Relaxed point defects in Ga3AlN4 (Cm)

Each is one defect in a periodic cell, named by the atoms that it adds and removes. Nearby atoms may have rearranged, and its site needn't be the most stable one. Unless it was free, the lattice is the bulk crystal's, which may come from another functional.

Ag in place of one Ga atom (AgAl9Ga26N36, charge -2), loosely relaxed in r2SCAN:
72
Lattice="0 -9.4907 0 9.0704 0 4.8358 -8.3997 -4.7454 4.8317" pbc="T T T"
Ga 0.003 -6.326 0.002
N -1.483 -9.49 1.262
N -1.471 -6.308 1.259
N -1.47 -3.181 1.258
Ga -1.309 -7.905 2.395
Ga -1.279 -4.744 2.403
Ga -1.308 -1.586 2.396
Ga -4.416 -11.065 2.808
Ag 1.464 -9.496 2.795
Ga -4.416 -7.918 2.807
Ga 1.382 -6.35 2.817
Ga -4.428 -4.747 2.809
Ga 1.383 -3.146 2.817
N -5.403 -12.633 3.314
N -5.432 -9.492 3.346
N -5.403 -6.351 3.314
N 6.263 -9.493 3.353
N 0.247 -7.707 3.421
N 6.211 -6.324 3.356
N 0.413 -4.748 3.357
N 6.212 -3.17 3.356
N 0.247 -1.791 3.422
N -2.729 -11.065 3.737
N -2.729 -7.915 3.736
N 3.113 -6.326 3.728
N -2.705 -4.744 3.723
N 3.113 -3.164 3.729
N 3.404 -9.489 3.885
Ga -2.567 -12.649 4.833
Ga -2.572 -9.489 4.835
Ga -8.396 -7.908 4.832
Ga 3.267 -7.903 4.846
Ga -2.565 -6.331 4.832
Ga -8.389 -4.744 4.825
Ga 3.237 -4.745 4.826
Ga 3.267 -1.586 4.846
Al -5.717 -12.664 5.193
Al 0.096 -11.089 5.217
Al -5.723 -9.492 5.219
Al 5.896 -9.493 5.203
Al 0.096 -7.897 5.217
Al -5.716 -6.32 5.194
Al 5.93 -6.32 5.228
Al 0.097 -4.746 5.22
Al 5.93 -3.174 5.228
N -6.598 -4.747 5.406
N -6.641 -11.072 5.707
N -0.83 -9.493 5.733
N -6.642 -7.913 5.707
N 5.03 -7.887 5.745
N 4.99 -4.747 5.713
N 5.03 -1.608 5.744
N -0.841 -6.316 5.754
N -0.842 -3.179 5.755
N -4.039 -12.653 6.103
N 1.779 -11.078 6.111
N -4.046 -9.49 6.112
N 1.78 -7.902 6.112
N -4.037 -6.327 6.101
N 1.779 -4.745 6.115
Ga -3.892 -11.079 7.228
Ga 1.939 -9.49 7.215
Ga -3.892 -7.9 7.228
Ga 1.944 -6.328 7.24
Ga -3.862 -4.745 7.234
Ga 1.944 -3.161 7.239
Ga -1.181 -9.492 7.649
Ga -1.178 -12.656 7.658
Ga -1.177 -6.328 7.657
N 0.529 -12.634 8.552
N 0.539 -9.49 8.554
N 0.529 -6.345 8.552

Ag in place of one Ga atom (AgAl9Ga26N36, atomic moments summing to 1.6 μB), loosely relaxed in r2SCAN:
72
Lattice="0 -9.4907 0 9.0704 0 4.8358 -8.3997 -4.7454 4.8317" pbc="T T T"
N -1.441 -9.488 1.276
N -1.466 -6.321 1.273
N -1.465 -3.167 1.271
Ga -1.33 -7.898 2.397
Ga -1.303 -4.744 2.396
Ga -1.331 -1.588 2.39
Ag 1.383 -9.469 2.745
Ga -4.418 -11.063 2.802
Ga -4.419 -7.925 2.801
Ga 1.407 -6.319 2.81
Ga -4.423 -4.749 2.803
Ga 1.415 -3.173 2.804
N -5.402 -12.638 3.308
N -5.401 -6.352 3.306
N -5.424 -9.495 3.352
N 6.226 -9.491 3.358
N 0.289 -7.756 3.446
N 6.217 -6.329 3.358
N 0.397 -4.741 3.358
N 6.217 -3.167 3.359
N 0.302 -1.722 3.428
N -2.717 -11.066 3.731
N -2.722 -7.914 3.732
N 3.115 -6.327 3.729
N -2.708 -4.745 3.724
N 3.118 -3.164 3.728
N 3.26 -9.49 3.801
Ga -8.397 -11.075 4.831
Ga -2.578 -9.489 4.841
Ga -8.396 -7.907 4.83
Ga -2.569 -6.328 4.829
Ga 3.247 -4.745 4.836
Ga -2.57 -3.162 4.828
Ga 3.251 -7.885 4.86
Ga 3.254 -1.605 4.857
Al -5.694 -12.648 5.174
Al -5.718 -9.497 5.22
Al 5.938 -9.491 5.22
Al -5.692 -6.345 5.171
Al 5.929 -6.325 5.223
Al 0.1 -4.745 5.233
Al 5.929 -3.17 5.223
Al 0.091 -11.077 5.273
Al 0.086 -7.897 5.279
N -6.572 -4.757 5.469
N -6.645 -11.082 5.715
N -0.835 -9.491 5.741
N -6.642 -7.91 5.71
N 5.017 -7.913 5.72
N -0.841 -6.312 5.747
N 4.999 -4.747 5.711
N -0.837 -3.173 5.739
N 5.017 -1.582 5.72
N -4.036 -12.649 6.101
N 1.783 -11.07 6.119
N -4.046 -9.492 6.115
N 1.78 -7.911 6.121
N -4.035 -6.335 6.1
N 1.782 -4.746 6.112
Ga -3.881 -11.075 7.228
Ga 1.944 -9.491 7.239
Ga -3.878 -7.907 7.227
Ga 1.948 -6.326 7.235
Ga -3.859 -4.747 7.195
Ga 1.948 -3.166 7.233
Ga -1.184 -12.654 7.656
Ga -1.185 -9.493 7.663
Ga -1.187 -6.328 7.658
N 0.53 -6.339 8.55
N 0.532 -12.644 8.551
N 0.536 -9.492 8.565
Ga 0.693 -4.748 9.637

Ag in place of one Ga atom (AgAl9Ga26N36, charge +2, atomic moments summing to 1.5 μB), loosely relaxed in r2SCAN:
72
Lattice="0 -9.4907 0 9.0704 0 4.8358 -8.3997 -4.7454 4.8317" pbc="T T T"
Ag -0.008 -9.466 0.007
Ga 0.005 -6.29 0.033
Ga 0.006 -3.2 0.036
N -1.465 -6.328 1.282
N -1.465 -3.165 1.282
N -1.595 -9.489 1.397
Ga -1.308 -7.874 2.442
Ga -1.304 -4.749 2.409
Ga -1.301 -1.625 2.436
Ga -4.428 -11.067 2.806
Ga -4.426 -7.915 2.807
Ga 1.403 -6.322 2.817
Ga -4.419 -4.748 2.807
Ga 1.404 -3.168 2.816
Ga 1.403 -9.488 2.856
N -5.419 -12.655 3.348
N -5.42 -6.329 3.346
N 0.402 -4.745 3.35
N 0.405 -11.073 3.353
N -5.424 -9.492 3.352
N 6.233 -9.49 3.355
N 0.403 -7.907 3.353
N 6.22 -6.32 3.358
N 6.218 -3.169 3.355
N -2.721 -11.07 3.734
N 3.128 -9.488 3.736
N -2.725 -7.905 3.742
N 3.113 -6.324 3.726
N -2.712 -4.745 3.725
N 3.113 -3.164 3.725
Ga -2.579 -9.49 4.844
Ga 3.251 -7.9 4.831
Ga -2.574 -6.321 4.833
Ga 3.259 -4.746 4.83
Ga -2.57 -3.174 4.829
Ga 3.253 -1.595 4.828
Al -5.68 -12.612 5.212
Al 0.098 -11.068 5.224
Al -5.714 -9.491 5.22
Al 5.869 -9.489 5.211
Al 0.1 -7.912 5.225
Al -5.684 -6.369 5.209
Al 5.925 -6.324 5.226
Al 0.108 -4.746 5.216
Al 5.925 -3.167 5.225
N -6.65 -11.07 5.718
N -0.828 -9.49 5.717
N -6.649 -7.913 5.718
N 4.99 -7.901 5.72
N -0.823 -6.325 5.707
N 4.999 -4.746 5.72
N -0.824 -3.165 5.705
N 4.988 -1.59 5.719
N -6.495 -4.746 5.789
N -4.022 -12.645 6.116
N 1.783 -11.063 6.104
N -4.043 -9.49 6.113
N 1.783 -7.918 6.101
N -4.027 -6.332 6.118
N 1.787 -4.744 6.108
Ga -3.881 -11.065 7.237
Ga 1.953 -9.491 7.229
Ga -3.883 -7.919 7.235
Ga 1.985 -6.334 7.193
Ga -3.878 -4.749 7.225
Ga 1.986 -3.161 7.194
Ga -1.222 -12.64 7.607
Ga -1.186 -9.49 7.635
Ga -1.222 -6.338 7.609
N 0.525 -12.524 8.467
N 0.534 -9.486 8.545
N 0.525 -6.452 8.466

Ag in place of one Ga atom (AgAl9Ga26N36, charge -1, atomic moments summing to 0.8 μB), relaxed in r2SCAN:
72
Lattice="0 -9.4907 0 9.0704 0 4.8358 -8.3997 -4.7454 4.8317" pbc="T T T"
Ga 0.005 -6.333 0.003
Ga 0.001 -3.167 0
N -1.455 -9.494 1.277
N -1.461 -6.323 1.277
N -1.479 -3.181 1.255
Ga -1.303 -7.911 2.405
Ga -1.29 -4.743 2.399
Ga -1.321 -1.604 2.397
Ga -4.424 -11.066 2.798
Ag 1.415 -9.465 2.77
Ga -4.411 -7.924 2.807
Ga 1.406 -6.328 2.817
Ga -4.425 -4.747 2.806
Ga 1.38 -3.157 2.808
N -5.407 -12.638 3.309
N -5.428 -9.495 3.347
N -5.396 -6.355 3.31
N 6.241 -9.494 3.362
N 6.216 -6.329 3.363
N 0.403 -4.756 3.357
N 6.211 -3.171 3.353
N 0.257 -1.768 3.41
N 0.302 -7.739 3.452
N -2.734 -11.066 3.729
N -2.714 -7.914 3.736
N 3.121 -6.311 3.732
N -2.706 -4.744 3.723
N 3.108 -3.149 3.723
N 3.308 -9.444 3.825
Ga -2.567 -12.648 4.829
Ga 3.247 -11.06 4.834
Ga -2.574 -9.493 4.837
Ga -2.567 -6.327 4.833
Ga 3.242 -4.729 4.832
Ga 3.269 -7.872 4.863
Al -5.705 -12.665 5.185
Al 0.087 -11.091 5.224
Al -5.721 -9.501 5.218
Al 5.93 -9.487 5.219
Al -5.703 -6.344 5.179
Al 5.935 -6.322 5.232
Al 0.098 -4.747 5.226
Al 5.922 -3.169 5.218
Al 0.095 -7.899 5.266
N -6.58 -4.767 5.442
N -6.641 -11.085 5.713
N -0.831 -9.496 5.736
N -6.643 -7.921 5.706
N 5.03 -7.899 5.737
N 4.995 -4.745 5.712
N 5.013 -1.584 5.718
N -0.84 -6.316 5.752
N -0.842 -3.181 5.753
N -4.036 -12.648 6.1
N 1.776 -11.07 6.107
N -4.046 -9.491 6.112
N 1.786 -7.903 6.123
N -4.037 -6.328 6.103
N 1.78 -4.746 6.114
Ga -3.882 -11.075 7.229
Ga 1.94 -9.492 7.227
Ga -3.889 -7.903 7.225
Ga 1.949 -6.325 7.242
Ga -3.86 -4.737 7.215
Ga 1.942 -3.161 7.23
Ga -1.18 -12.658 7.659
Ga -1.184 -9.496 7.655
Ga -1.186 -6.33 7.659
N 0.527 -6.346 8.55
N 0.534 -12.646 8.554
N 0.537 -9.497 8.56
Ga 0.691 -4.755 9.651

Ag in place of one Ga atom (AgAl9Ga26N36, charge +1, atomic moments summing to 2.4 μB), loosely relaxed in r2SCAN:
72
Lattice="0 -9.4907 0 9.0704 0 4.8358 -8.3997 -4.7454 4.8317" pbc="T T T"
Ag 0 -9.48 0.011
Ga 0.004 -6.29 0.023
Ga 0.004 -3.198 0.028
N -1.465 -6.327 1.28
N -1.466 -3.165 1.282
N -1.604 -9.492 1.408
Ga -1.309 -7.874 2.435
Ga -1.305 -4.746 2.405
Ga -1.308 -1.617 2.434
Ga -4.428 -11.07 2.81
Ga -4.426 -7.915 2.81
Ga 1.403 -6.324 2.817
Ga -4.421 -4.748 2.81
Ga 1.403 -3.167 2.817
Ga 1.407 -9.49 2.856
N 0.401 -4.746 3.35
N -5.421 -12.656 3.35
N 0.404 -11.073 3.352
N -5.426 -9.493 3.352
N 6.235 -9.49 3.359
N 0.403 -7.909 3.353
N -5.421 -6.33 3.35
N 6.217 -6.32 3.358
N 6.216 -3.17 3.358
N -2.723 -11.074 3.74
N 3.133 -9.488 3.737
N -2.723 -7.905 3.742
N 3.114 -6.323 3.726
N -2.712 -4.745 3.725
N 3.114 -3.164 3.727
Ga -2.58 -9.489 4.841
Ga 3.251 -7.899 4.828
Ga -2.573 -6.32 4.831
Ga 3.257 -4.743 4.828
Ga -2.572 -3.17 4.828
Ga 3.251 -1.587 4.827
Al -5.682 -12.618 5.215
Al 0.101 -11.069 5.222
Al -5.715 -9.492 5.219
Al 5.872 -9.492 5.214
Al 0.101 -7.912 5.224
Al -5.682 -6.367 5.215
Al 5.926 -6.326 5.226
Al 0.108 -4.746 5.217
Al 5.925 -3.168 5.227
N -6.649 -11.072 5.719
N -0.828 -9.491 5.718
N -6.648 -7.914 5.72
N 4.99 -7.901 5.722
N -0.823 -6.326 5.707
N 4.999 -4.747 5.722
N -0.824 -3.165 5.704
N 4.988 -1.592 5.722
N -6.484 -4.748 5.798
N -4.022 -12.646 6.117
N 1.785 -11.061 6.097
N -4.045 -9.489 6.112
N 1.783 -7.916 6.098
N -4.023 -6.332 6.119
N 1.786 -4.744 6.106
Ga -3.883 -11.062 7.234
Ga 1.949 -9.489 7.223
Ga -3.883 -7.916 7.233
Ga 1.981 -6.332 7.191
Ga -3.878 -4.744 7.225
Ga 1.982 -3.154 7.19
Ga -1.218 -12.641 7.61
Ga -1.184 -9.49 7.641
Ga -1.22 -6.339 7.612
N 0.526 -12.506 8.452
N 0.537 -9.487 8.547
N 0.526 -6.467 8.461

Ag in place of one Ga atom (AgAl9Ga26N36, charge +4), loosely relaxed in r2SCAN:
72
Lattice="0 -9.4907 0 9.0704 0 4.8358 -8.3997 -4.7454 4.8317" pbc="T T T"
Ga -0.032 -3.202 0.018
N -1.414 -9.487 1.333
N -1.481 -6.31 1.286
N -1.481 -3.177 1.286
Ag 3.861 -9.489 2.085
Ga -1.347 -7.841 2.418
Ga -1.318 -4.744 2.422
Ga -1.35 -1.645 2.417
Ga 0.993 -9.493 2.602
Ga 1.378 -6.311 2.793
Ga -4.44 -4.747 2.81
Ga 1.378 -3.184 2.794
Ga -4.447 -11.08 2.898
Ga -4.444 -7.904 2.899
N -5.463 -12.661 3.312
N 0.398 -7.894 3.35
N -5.464 -6.324 3.313
N 0.395 -1.602 3.35
N -5.441 -9.492 3.372
N 6.194 -6.338 3.365
N 0.389 -4.748 3.36
N 6.196 -3.158 3.365
N 5.122 -9.498 3.495
N 6.341 -9.499 3.499
N -2.718 -11.065 3.731
N -2.711 -7.916 3.733
N 3.099 -6.341 3.717
N -2.736 -4.745 3.736
N 3.1 -3.15 3.718
Ga -2.597 -9.491 4.846
Ga -2.598 -6.325 4.823
Ga 3.232 -4.745 4.837
Ga -2.599 -3.166 4.822
Ga 9.039 -6.286 4.852
Ga 3.277 -7.636 5.046
Ga 3.279 -1.851 5.043
Al -5.795 -12.559 5.14
Al -5.796 -6.425 5.14
Al 0.09 -11.049 5.203
Al -5.741 -9.492 5.24
Al 0.09 -7.935 5.202
Al 5.94 -6.3 5.241
Al 0.091 -4.747 5.211
Al 5.94 -3.192 5.241
Al 5.907 -9.49 5.52
N -6.711 -11.048 5.716
N -0.841 -9.493 5.719
N -6.712 -7.938 5.717
N -0.84 -6.334 5.706
N -6.619 -4.747 5.699
N 4.973 -4.747 5.712
N -0.84 -3.161 5.706
N 4.997 -7.89 5.781
N 4.999 -1.602 5.782
N -4.121 -12.435 5.961
N -4.122 -6.545 5.962
N 1.767 -11.048 6.099
N -4.061 -9.488 6.117
N 1.764 -7.93 6.1
N 1.759 -4.745 6.097
Ga -3.895 -11.042 7.221
Ga -3.895 -7.937 7.222
Ga 1.925 -6.302 7.225
Ga 1.926 -3.185 7.224
Ga 1.939 -9.489 7.265
Ga -1.071 -12.451 7.567
Ga -1.202 -9.493 7.632
Ga -1.068 -6.536 7.568
N 0.499 -9.489 8.538
N 0.531 -12.639 8.56
N 0.532 -6.34 8.563
Ga 0.608 -4.742 9.603

Ag in place of one Ga atom (AgAl9Ga26N36, charge +3, atomic moments summing to 0.8 μB), loosely relaxed in r2SCAN:
72
Lattice="0 -9.4907 0 9.0704 0 4.8358 -8.3997 -4.7454 4.8317" pbc="T T T"
N -1.41 -9.488 1.328
N -1.473 -6.307 1.286
N -1.474 -3.181 1.285
Ag 3.716 -9.492 2.104
Ga -1.35 -7.844 2.414
Ga -1.316 -4.744 2.427
Ga -1.354 -1.643 2.413
Ga 0.984 -9.494 2.598
Ga 1.383 -6.312 2.797
Ga -4.435 -4.747 2.82
Ga 1.383 -3.183 2.797
Ga -4.431 -11.08 2.891
Ga -4.427 -7.905 2.892
N -5.462 -12.657 3.305
N -5.463 -6.329 3.305
N -5.43 -9.492 3.372
N 0.395 -7.894 3.353
N 6.201 -6.326 3.372
N 0.392 -4.748 3.365
N 6.201 -3.17 3.372
N 0.391 -1.604 3.354
N 5.02 -9.493 3.503
N 6.321 -9.496 3.459
N -2.709 -11.066 3.74
N -2.703 -7.915 3.743
N 3.104 -6.337 3.719
N -2.73 -4.745 3.745
N 3.105 -3.151 3.718
Ga -2.601 -12.659 4.846
Ga -2.599 -6.321 4.847
Ga 9.04 -6.293 4.84
Ga 3.235 -4.743 4.838
Ga 9.04 -3.196 4.84
Ga -2.592 -9.491 4.856
Ga 3.31 -7.662 5.02
Ga 3.313 -1.821 5.016
Al -5.777 -12.548 5.135
Al -5.778 -6.437 5.135
Al 0.09 -11.06 5.217
Al -5.731 -9.493 5.242
Al 0.09 -7.925 5.217
Al 5.944 -6.296 5.241
Al 0.088 -4.747 5.222
Al 5.943 -3.196 5.241
Al 5.931 -9.49 5.434
N -6.709 -11.046 5.716
N -0.83 -9.493 5.72
N -6.71 -7.941 5.715
N -0.835 -6.333 5.72
N -6.625 -4.748 5.679
N 4.971 -4.747 5.722
N -0.836 -3.163 5.72
N 5.021 -7.888 5.791
N 5.023 -1.603 5.791
N -4.12 -12.431 5.975
N -4.121 -6.552 5.973
N 1.788 -11.043 6.083
N -4.056 -9.491 6.124
N 1.786 -7.934 6.085
N 1.765 -4.744 6.097
Ga -3.882 -11.047 7.222
Ga -3.882 -7.935 7.221
Ga 1.918 -6.31 7.218
Ga 1.919 -3.176 7.217
Ga 1.951 -9.489 7.254
Ga -1.143 -12.537 7.606
Ga -1.196 -9.493 7.635
Ga -1.141 -6.45 7.606
N 0.514 -9.49 8.533
N 0.525 -12.636 8.552
N 0.527 -6.342 8.555
Ga 0.612 -4.742 9.591
